Relaxed structures: Na2BeS2

In Na2BeS2, a fraction x of the Na atoms was replaced by Li. Every composition used one cell of 10 atoms with 4 of these sites, and the atoms and the lattice relaxed.

Na2BeS2 (Ibam), relaxed in PBEsol (our DFT code):
{"group": "Ibam", "cell": {"a": 5.954, "b": 11.127, "c": 5.484}, "sites": [["Be", "4a", 0, 0, 0.25], ["Na", "8j", 0.1666, 0.3556, 0.5], ["S", "8j", 0.1917, 0.1048, 0.5]]}

Na2BeS2 (Ibam), relaxed in mBEEF (VASP):
{"group": "Ibam", "cell": {"a": 5.963, "b": 11.065, "c": 5.477}, "sites": [["Be", "4a", 0, 0, 0.25], ["Na", "8j", 0.1636, 0.3563, 0.5], ["S", "8j", 0.1926, 0.105, 0.5]]}

Na3LiBe2S4 (Cm), relaxed in PBEsol (our DFT code):
{"group": "Cm", "cell": {"a": 12.344, "b": 5.425, "c": 5.88, "beta": 118.41}, "sites": [["Be", "4b", 0.4986, 0.2491, 0.9959], ["Li", "2a", 0.3662, 0.5, 0.2085], ["Na", "2a", 0.1437, 0, 0.8107], ["Na", "2a", 0.145, 0.5, 0.4835], ["Na", "2a", 0.3506, 0, 0.5096], ["S", "2a", 0.0942, 0, 0.2993], ["S", "2a", 0.1169, 0.5, 0.9356], ["S", "2a", 0.3897, 0, 0.0776], ["S", "2a", 0.3966, 0.5, 0.6832]]}

NaLiBeS2 (Ima2), relaxed in PBEsol (our DFT code):
{"group": "Ima2", "cell": {"a": 5.38, "b": 10.493, "c": 5.825}, "sites": [["Be", "4a", 0, 0, 0.2519], ["Li", "4b", 0.25, 0.6392, 0.4119], ["Na", "4b", 0.25, 0.1449, 0.5893], ["S", "4b", 0.25, 0.1009, 0.046], ["S", "4b", 0.25, 0.6162, 0.9509]]}

NaLi3Be2S4 (Cm), relaxed in PBEsol (our DFT code):
{"group": "Cm", "cell": {"a": 11.704, "b": 5.278, "c": 5.726, "beta": 119.26}, "sites": [["Be", "4b", 0.4989, 0.2497, 0.9989], ["Li", "2a", 0.1369, 0, 0.7936], ["Li", "2a", 0.3536, 0, 0.5043], ["Li", "2a", 0.3636, 0.5, 0.2106], ["Na", "2a", 0.1452, 0.5, 0.4918], ["S", "2a", 0.1069, 0, 0.3219], ["S", "2a", 0.1184, 0.5, 0.9307], ["S", "2a", 0.3768, 0, 0.0762], ["S", "2a", 0.401, 0.5, 0.6732]]}

Li2BeS2 (Ibam), relaxed in PBEsol (our DFT code):
{"group": "Ibam", "cell": {"a": 5.609, "b": 9.914, "c": 5.166}, "sites": [["Be", "4a", 0, 0, 0.25], ["Li", "8j", 0.153, 0.3619, 0.5], ["S", "8j", 0.2149, 0.1157, 0.5]]}

Li2BeS2 (Ibam), relaxed in mBEEF (VASP):
{"group": "Ibam", "cell": {"a": 5.609, "b": 9.806, "c": 5.231}, "sites": [["Be", "4a", 0, 0, 0.25], ["Li", "8j", 0.1515, 0.3614, 0.5], ["S", "8j", 0.2158, 0.1144, 0.5]]}
